Relaxed crystal structures

NaBiTe2 (R-3m), relaxed in r2SCANh:
{"group": "R-3m", "cell": {"a": 4.468, "c": 22.751}, "sites": [["Na", "3a", 0, 0, 0], ["Bi", "3b", 0, 0, 0.5], ["Te", "6c", 0, 0, 0.2459]]}

BiPdO2 (P21/m), relaxed in r2SCAN:
{"group": "P2_1/m", "cell": {"a": 6.392, "b": 3.522, "c": 6.521, "beta": 118.71}, "sites": [["Bi", "2e", 0.2179, 0.25, 0.3103], ["Pd", "2e", 0.6712, 0.25, 0.1351], ["O", "2e", 0.5929, 0.25, 0.3983], ["O", "2e", 0.7961, 0.25, 0.9051]]}

BiOTe2 (C2), relaxed in r2SCAN:
{"group": "C2", "cell": {"a": 5.962, "b": 5.961, "c": 12.173, "beta": 99.52}, "sites": [["Bi", "4c", 0.2868, 0.25, 0.0989], ["Te", "4c", 0.8205, 0.329, 0.2502], ["Te", "4c", 0.7951, 0.6238, 0.4285], ["O", "2a", 0, 0.0643, 0], ["O", "2a", 0, 0.5663, 0]]}

BiAuO2 (C2/c), relaxed in r2SCAN:
{"group": "C2/c", "cell": {"a": 9.333, "b": 8.622, "c": 5.855, "beta": 136.71}, "sites": [["Bi", "4e", 0, 0.1112, 0.25], ["Au", "4b", 0, 0.5, 0], ["O", "8f", 0.1894, -0.0474, 0.6524]]}

BiAuO2 (P-1), relaxed in r2SCAN:
{"group": "P-1", "cell": {"a": 4.69, "b": 5.694, "c": 5.893, "alpha": 93.81, "beta": 91.83, "gamma": 104.5}, "sites": [["Bi", "2i", 0.3512, 0.5986, 0.2531], ["Au", "1a", 0, 0, 0], ["Au", "1b", 0, 0, 0.5], ["O", "2i", 0.2423, 0.3516, 0.5501], ["O", "2i", 0.3634, 0.2791, 0.0471]]}

BiAuO2 (Cmcm), relaxed in r2SCANh:
{"group": "Cmcm", "cell": {"a": 4.006, "b": 11.949, "c": 5.983}, "sites": [["Bi", "4c", 0, 0.2985, 0.25], ["Au", "4a", 0, 0, 0], ["O", "8f", 0, 0.1694, 0.5078]]}

BiAuO2 (P-1), relaxed in r2SCANh:
{"group": "P-1", "cell": {"a": 4.712, "b": 5.723, "c": 5.885, "alpha": 93.87, "beta": 91.98, "gamma": 105.16}, "sites": [["Bi", "2i", 0.3536, 0.5961, 0.2529], ["Au", "1a", 0, 0, 0], ["Au", "1b", 0, 0, 0.5], ["O", "2i", 0.245, 0.3504, 0.5484], ["O", "2i", 0.3624, 0.2807, 0.0457]]}

BiAuO2 (P2/c), relaxed in r2SCAN:
{"group": "P2/c", "cell": {"a": 4.569, "b": 5.911, "c": 11.806, "beta": 105.6}, "sites": [["Bi", "4g", 0.3479, 0.2509, 0.5472], ["Au", "2e", 0, 0.0616, 0.25], ["Au", "2e", 0, 0.5521, 0.25], ["O", "4g", 0.2346, 0.5597, 0.4242], ["O", "4g", 0.3516, 0.0601, 0.3947]]}

BiAuO2 (Immm), relaxed in r2SCANh:
{"group": "Immm", "cell": {"a": 3.972, "b": 5.992, "c": 11.962}, "sites": [["Bi", "4i", 0, 0, 0.2996], ["Au", "4g", 0, 0.2394, 0], ["O", "8l", 0, 0.2549, 0.1691]]}

BiAuO2 (Immm), relaxed in r2SCAN:
{"group": "Immm", "cell": {"a": 3.97, "b": 6.004, "c": 11.999}, "sites": [["Bi", "4i", 0, 0, 0.3007], ["Au", "4g", 0, 0.2392, 0], ["O", "8l", 0, 0.2555, 0.1689]]}

KBiTe2 (Fd-3m), relaxed in r2SCAN:
{"group": "Fd-3m", "origin": 2, "cell": {"a": 13.315}, "sites": [["K", "16c", 0, 0, 0], ["Bi", "16d", 0.5, 0.5, 0.5], ["Te", "32e", 0.261, 0.261, 0.261]]}

KBiTe2 (C2/c), relaxed in r2SCAN:
{"group": "C2/c", "cell": {"a": 9.462, "b": 10.177, "c": 7.988, "beta": 121.82}, "sites": [["Bi", "4e", 0, 0.0713, 0.25], ["K", "4e", 0, 0.6332, 0.25], ["Te", "8f", 0.2235, 0.1072, 0.7155]]}
